Relaxed structures from a DFT study of Ti on C's site in C (Fd-3m)

They can include metastable forms, forms that only their symmetry keeps from distorting, and reference structures, such as a clean host or a free molecule. Many lattices were held, and may come from another functional. Learned potentials proposed many of the starting structures, and made any amorphous part.

A supercell with the defect (215 C and 1 Ti atoms, charge -1, net moment 1 μB), relaxed in HSE06:
216
Lattice="0 0 10.6793 0 -10.6793 0 10.6793 0 0" pbc="T T T"
C 4.175 -6.859 0.275
C 2.05 -4.707 0.269
C 0.44 -10.239 0.444
C 4.007 -10.24 0.443
C 7.574 -10.243 0.445
C 2.226 -8.469 0.446
C 5.82 -8.494 0.447
C 9.341 -8.459 0.445
C 7.567 -6.676 0.443
C 9.342 -4.893 0.443
C 0.408 -3.075 0.446
C 4.004 -3.101 0.446
C 7.568 -3.111 0.445
C 2.222 -1.33 0.442
C 5.79 -1.331 0.444
C 9.335 -1.326 0.445
C 0.441 -6.674 0.45
C 5.788 -4.895 0.451
C 3.115 -9.353 1.335
C 6.694 -9.364 1.332
C 10.215 -9.365 1.338
C 4.934 -7.612 1.311
C 8.454 -7.566 1.335
Ti 3.112 -5.779 1.337
C 6.676 -5.785 1.335
C 10.233 -5.785 1.335
C 1.294 -3.956 1.31
C 8.455 -4.003 1.335
C 3.115 -2.216 1.335
C 6.695 -2.205 1.338
C 10.214 -2.204 1.332
C 1.332 -0.445 1.335
C 4.898 -0.445 1.335
C 8.454 -0.445 1.335
C 1.295 -7.613 1.359
C 4.936 -3.957 1.359
C 2.222 -10.24 2.227
C 5.79 -10.239 2.226
C 9.335 -10.243 2.225
C 0.409 -8.494 2.223
C 4.004 -8.469 2.224
C 7.568 -8.459 2.225
C 5.788 -6.674 2.22
C 9.342 -6.676 2.226
C 0.442 -4.896 2.219
C 7.567 -4.893 2.226
C 2.226 -3.101 2.224
C 5.821 -3.075 2.223
C 9.342 -3.111 2.225
C 0.44 -1.331 2.225
C 4.007 -1.33 2.227
C 7.574 -1.326 2.225
C 2.053 -6.862 2.397
C 4.18 -4.708 2.4
C 1.327 -9.361 3.122
C 4.895 -9.349 3.115
C 8.453 -9.347 3.117
C 6.675 -7.564 3.113
C 10.222 -7.572 3.12
C 1.305 -5.807 3.145
C 4.926 -5.763 3.146
C 8.455 -5.785 3.116
C 6.688 -3.997 3.121
C 10.234 -4.005 3.113
C 1.335 -2.221 3.115
C 4.903 -2.208 3.123
C 8.457 -2.223 3.117
C 3.115 -0.445 3.118
C 6.679 -0.443 3.117
C 10.231 -0.447 3.117
C 3.091 -7.613 3.155
C 3.14 -3.957 3.156
C 0.441 -10.241 4.009
C 4.006 -10.239 4.01
C 7.564 -10.233 4.006
C 2.227 -8.494 4.041
C 5.783 -8.454 4.003
C 9.339 -8.458 4.008
C 0.415 -6.673 4.035
C 4 -6.674 4.009
C 7.567 -6.675 4.008
C 2.231 -4.896 4.008
C 5.816 -4.897 4.036
C 9.343 -4.895 4.007
C 0.447 -3.116 4.003
C 4.003 -3.075 4.041
C 7.57 -3.112 4.008
C 2.224 -1.331 4.01
C 5.789 -1.328 4.009
C 9.345 -1.336 4.006
C 3.112 -9.365 4.915
C 6.674 -9.344 4.894
C 10.232 -9.346 4.897
C 1.329 -7.572 4.907
C 4.893 -7.564 4.895
C 8.453 -7.567 4.897
C 3.115 -5.785 4.897
C 6.691 -5.782 4.911
C 10.219 -5.787 4.91
C 1.337 -4.005 4.895
C 4.901 -3.997 4.908
C 8.457 -4.003 4.897
C 3.118 -2.204 4.915
C 6.677 -2.223 4.897
C 10.235 -2.226 4.894
C 1.332 -0.447 4.898
C 4.897 -0.443 4.899
C 8.455 -0.445 4.896
C 2.225 -10.243 5.794
C 5.786 -10.233 5.784
C 9.344 -10.235 5.785
C 0.441 -8.458 5.79
C 4.005 -8.459 5.788
C 7.564 -8.455 5.784
C 2.223 -6.676 5.787
C 5.788 -6.675 5.787
C 9.337 -6.675 5.792
C 0.442 -4.895 5.787
C 4.007 -4.893 5.787
C 7.572 -4.895 5.792
C 2.225 -3.111 5.787
C 5.788 -3.111 5.79
C 9.345 -3.114 5.784
C 0.444 -1.336 5.784
C 4.005 -1.326 5.794
C 7.566 -1.334 5.786
C 1.333 -9.347 6.676
C 4.897 -9.347 6.673
C 8.454 -9.345 6.675
C 3.115 -7.566 6.675
C 6.677 -7.566 6.673
C 10.232 -7.567 6.676
C 1.334 -5.785 6.674
C 4.896 -5.785 6.675
C 8.454 -5.785 6.675
C 3.115 -4.003 6.674
C 6.677 -4.003 6.677
C 10.232 -4.003 6.672
C 1.333 -2.223 6.672
C 4.897 -2.222 6.677
C 8.454 -2.224 6.675
C 3.115 -0.445 6.675
C 6.676 -0.445 6.675
C 10.233 -0.445 6.674
C 0.444 -10.233 7.565
C 4.005 -10.243 7.556
C 7.565 -10.235 7.564
C 2.225 -8.459 7.562
C 5.788 -8.458 7.559
C 9.345 -8.455 7.565
C 0.442 -6.675 7.562
C 4.006 -6.676 7.562
C 7.572 -6.674 7.557
C 2.223 -4.893 7.562
C 5.788 -4.894 7.563
C 9.337 -4.895 7.557
C 0.441 -3.111 7.559
C 4.005 -3.111 7.561
C 7.564 -3.114 7.565
C 2.225 -1.326 7.555
C 5.786 -1.336 7.565
C 9.344 -1.334 7.564
C 3.118 -9.364 8.435
C 4.9 -7.572 8.442
C 6.69 -5.787 8.439
C 10.218 -5.782 8.438
C 1.329 -3.997 8.441
C 3.112 -2.204 8.434
C 6.677 -9.346 8.452
C 10.235 -9.344 8.455
C 1.336 -7.564 8.454
C 8.456 -7.566 8.452
C 3.115 -5.785 8.452
C 4.893 -4.005 8.454
C 8.452 -4.003 8.452
C 6.674 -2.226 8.455
C 10.232 -2.223 8.452
C 1.332 -0.443 8.45
C 4.897 -0.447 8.451
C 8.454 -0.445 8.453
C 2.224 -10.238 9.339
C 5.789 -10.241 9.34
C 9.345 -10.233 9.343
C 0.446 -8.454 9.346
C 4.003 -8.494 9.309
C 7.57 -8.458 9.341
C 2.23 -6.674 9.34
C 5.814 -6.672 9.315
C 9.342 -6.675 9.341
C 0.414 -4.897 9.313
C 3.999 -4.895 9.341
C 7.567 -4.894 9.342
C 2.227 -3.075 9.307
C 5.783 -3.116 9.346
C 9.339 -3.111 9.341
C 0.44 -1.328 9.34
C 4.005 -1.331 9.339
C 7.564 -1.336 9.343
C 4.902 -9.361 10.227
C 1.335 -9.349 10.234
C 8.456 -9.347 10.232
C 3.139 -7.612 10.195
C 6.687 -7.572 10.229
C 10.234 -7.564 10.236
C 1.303 -5.763 10.203
C 4.924 -5.807 10.205
C 8.454 -5.785 10.233
C 3.09 -3.957 10.193
C 6.675 -4.005 10.236
C 10.221 -3.997 10.228
C 1.327 -2.208 10.226
C 4.895 -2.221 10.234
C 8.452 -2.222 10.232
C 3.115 -0.445 10.231
C 6.678 -0.447 10.232
C 10.23 -0.443 10.232
